Relaxed point defects in V6C5 (P3112)

Each is one defect in a periodic cell, named by the atoms that it adds and removes. Nearby atoms may have rearranged, and its site needn't be the most stable one. Unless it was free, the lattice is the bulk crystal's, which may come from another functional.

Sb in place of one V atom (C45SbV53), relaxed in r2SCAN:
99
Lattice="-7.6242 -4.4018 0 7.6242 -4.4018 0 0 0 14.3" pbc="T T T"
V 0.926 -0.627 1.036
V 0.936 -6.194 1.139
V -1.621 -4.998 1.084
V 3.473 -4.996 1.07
V -4.31 -3.429 1.122
V -4.148 -6.242 1.161
V 0.717 -3.421 1.163
V 5.791 -3.426 1.16
V -1.611 -1.833 1.175
C -2.543 -6.343 2.378
C 2.597 -6.313 2.362
C -5.032 -4.895 2.377
C 0.003 -4.869 2.385
C 5.081 -4.872 2.376
C 0.006 -1.951 2.382
Sb 1.233 -7.828 3.244
V -0.964 -6.194 3.609
V 4.175 -6.237 3.593
V -0.72 -3.421 3.607
V 4.363 -3.42 3.607
V 1.643 -1.908 3.6
V -3.447 -4.982 3.7
V 1.642 -4.94 3.71
V -0.958 -0.63 3.693
C -4.24 -6.352 4.782
C 0.833 -6.298 4.84
C -1.734 -4.854 4.801
C 3.364 -4.883 4.78
C -4.215 -3.436 4.767
C 0.854 -3.438 4.792
C 5.934 -3.436 4.79
C -1.704 -1.975 4.798
C 0.81 -0.536 4.825
V 0.044 -7.694 5.93
V -2.483 -6.478 5.946
V 2.632 -6.513 5.917
V -2.473 -3.317 5.887
V 2.605 -3.312 5.879
V 0.066 -2.092 5.947
V -5.222 -4.894 5.956
V -0.164 -4.874 5.958
V 4.93 -4.895 5.957
C -0.866 -6.352 7.172
C -5.94 -3.429 7.159
C -0.865 -3.427 7.183
C 4.22 -3.433 7.161
C -3.4 -1.964 7.162
C 1.684 -1.966 7.163
V -1.761 -7.708 8.373
V 0.778 -6.481 8.372
V -4.301 -3.306 8.373
V 0.783 -3.304 8.375
V -1.763 -2.078 8.373
V 3.319 -2.08 8.358
V -6.65 -4.894 8.453
V -1.566 -4.896 8.457
V 3.515 -4.894 8.453
C 0.006 -7.852 9.541
C -2.538 -6.342 9.539
C 2.546 -6.34 9.536
C -5.079 -4.895 9.537
C 0.004 -4.896 9.541
C 5.086 -4.892 9.539
C -2.538 -3.45 9.54
C 2.549 -3.451 9.538
C 0.006 -1.936 9.539
V -3.51 -4.893 10.618
V 1.573 -4.893 10.624
V 6.658 -4.893 10.625
V 1.769 -7.706 10.7
V -0.769 -6.484 10.716
V -0.772 -3.303 10.701
V 4.313 -3.304 10.704
V -3.31 -2.082 10.714
V 1.772 -2.082 10.71
C -1.667 -7.834 11.914
C -4.209 -6.362 11.909
C 0.868 -6.364 11.914
C -4.211 -3.43 11.912
C 0.869 -3.433 11.911
C -1.673 -1.964 11.913
V -2.593 -6.47 13.126
V 2.485 -6.477 13.124
V -4.919 -4.893 13.106
V 0.157 -4.888 13.117
V 5.243 -4.891 13.117
V -0.06 -2.082 13.127
V -0.051 -7.712 13.204
V -2.59 -3.315 13.207
V 2.501 -3.319 13.195
C -0.831 -6.354 14.295
C -3.344 -4.886 14.282
C 1.746 -4.855 14.276
C -5.921 -3.436 14.284
C -0.854 -3.433 14.295
C 4.241 -3.43 14.287
C 1.719 -1.974 14.277
C -3.365 -1.945 14.283
C -0.811 -0.478 14.291
